Relaxed surfaces of CaDy2Te4 (C2/m)

Miller indices refer to the conventional cell with roughly a = 14.9 Å, b = 4.4 Å, c = 7.5 Å, beta = 100.7°. A slab's termination, or an adsorbate's site, needn't be the most stable one. Unless it was free, the lattice is the bulk crystal's, which may come from another functional.

A (201) slab (3 Ca, 6 Dy and 12 Te atoms), relaxed in r2SCAN:
21
Lattice="4.3967 0 0 2.1984 11.5675 0 0 0 28.5062" pbc="T T F"
Te 4.398 0.423 7.636
Te 2.2 7.893 8.393
Dy 4.398 10.087 8.449
Ca 4.398 5.997 9.501
Te 2.199 3.708 9.999
Dy 4.398 1.501 10.442
Te 4.398 11.053 11.222
Te 4.397 6.553 12.532
Dy 2.199 4.484 13.047
Te 4.397 2.33 13.498
Ca 2.198 0.155 14.253
Te 2.198 9.547 15.008
Dy 4.396 7.394 15.46
Te 2.198 5.325 15.974
Te 2.197 0.824 17.284
Dy 2.197 10.376 18.064
Te 4.396 8.169 18.508
Ca 2.197 5.881 19.005
Dy 2.197 1.79 20.057
Te 4.395 3.984 20.113
Te 2.197 11.454 20.87

A (001) slab (2 Ca, 4 Dy and 8 Te atoms), relaxed in r2SCAN:
14
Lattice="4.3967 0 0 2.1984 7.474 0 0 0 28.3716" pbc="T T F"
Te 4.397 2.84 7.649
Dy 2.198 4.474 8.763
Te 4.397 6.6 9.5
Ca 4.397 1.256 10.337
Te 2.198 3.311 11.518
Dy 4.397 5.372 12.392
Te 2.198 7.326 13.177
Te 4.397 4.221 15.195
Dy 2.198 6.174 15.98
Te 2.198 0.762 16.853
Ca 4.397 2.816 18.034
Te 2.198 4.946 18.871
Dy 4.397 7.073 19.609
Te 4.397 1.233 20.722

A (31-1) slab (4 Ca, 8 Dy and 16 Te atoms), relaxed in r2SCAN:
28
Lattice="8.7741 0 0 4.3129 8.9137 0 0 0 24.9064" pbc="T T F"
Te 2.043 2.468 7.13
Te 6.589 2.311 7.676
Te 6.419 6.512 7.725
Ca 0.115 0.099 7.803
Te 11.001 6.591 7.81
Dy 8.741 4.467 7.928
Dy 4.268 4.282 7.979
Ca 6.573 2.141 10.797
Dy 6.578 6.647 10.839
Te 4.337 4.42 10.949
Te 8.736 4.455 10.895
Dy 10.872 6.625 10.85
Te 4.328 8.788 10.929
Te 8.733 8.774 10.981
Te 6.518 6.591 13.925
Te 2.203 1.996 14.012
Te 6.601 2.031 13.957
Te 10.923 6.577 13.978
Ca 4.366 4.311 14.109
Dy 4.379 8.74 14.056
Dy 8.674 8.718 14.067
Dy 6.671 2.17 16.927
Dy 2.198 1.984 16.978
Ca 10.824 6.352 17.104
Te 4.251 8.774 17.097
Te 4.349 4.14 17.23
Te 8.832 8.853 17.182
Te 8.896 3.983 17.776

A (101) slab (4 Ca, 8 Dy and 16 Te atoms), relaxed in r2SCAN:
28
Lattice="4.3967 0 0 0 17.9354 0 0 0 24.7781" pbc="T T F"
Te 2.198 6.573 7.298
Te 2.198 15.861 7.503
Te 2.198 2.135 7.706
Ca 0 4.474 7.83
Te 2.198 10.673 7.787
Dy 0 17.789 7.881
Dy 0 8.647 8.076
Ca 2.198 15.401 10.606
Dy 2.198 10.936 10.78
Te 0 13.149 10.835
Dy 2.198 2.072 10.855
Te 0 4.186 10.898
Te 0 17.79 10.859
Te 0 8.791 11.018
Te 2.198 15.387 13.76
Te 2.198 2.057 13.88
Dy 0 4.171 13.923
Te 2.198 6.388 13.919
Te 2.198 11.029 13.943
Dy 0 13.242 13.998
Ca 0 8.778 14.172
Dy 2.198 15.532 16.702
Ca 2.198 1.769 16.948
Dy 2.198 6.389 16.897
Te 0 13.506 16.992
Te 0 4.108 17.072
Te 0 8.317 17.275
Te 0 17.605 17.48

A (201) slab (5 Ca, 10 Dy and 20 Te atoms), relaxed in r2SCAN with the first 13 atoms held:
35
Lattice="4.3967 0 0 2.1984 11.5675 0 0 0 38.1601" pbc="T T F"
Te 2.198 9.532 14.91
Dy 4.397 7.376 15.417
Te 2.198 5.341 16.009
Te 2.198 0.83 17.324
Dy 2.198 10.363 17.917
Te 4.397 8.207 18.423
Ca 2.198 6.016 19.08
Te 4.397 3.826 19.737
Dy 2.198 1.669 20.244
Te 2.198 11.203 20.836
Te 2.198 6.691 22.151
Dy 4.397 4.657 22.744
Te 2.198 2.5 23.25
Te 4.398 0.416 7.651
Te 2.199 7.885 8.397
Dy 4.398 10.08 8.463
Ca 4.398 5.976 9.484
Te 2.199 3.699 10.016
Dy 4.398 1.496 10.456
Te 4.398 11.05 11.238
Te 4.397 6.541 12.507
Dy 2.199 4.485 13.071
Te 4.397 2.334 13.515
Ca 2.199 0.173 14.27
Ca 4.397 0.292 23.89
Te 4.396 9.698 24.645
Dy 2.198 7.548 25.089
Te 4.396 5.492 25.653
Te 4.396 0.983 26.922
Dy 4.396 10.536 27.704
Te 2.198 8.333 28.144
Ca 4.396 6.056 28.676
Dy 4.396 1.953 29.697
Te 2.197 4.147 29.763
Te 2.197 0.049 30.51
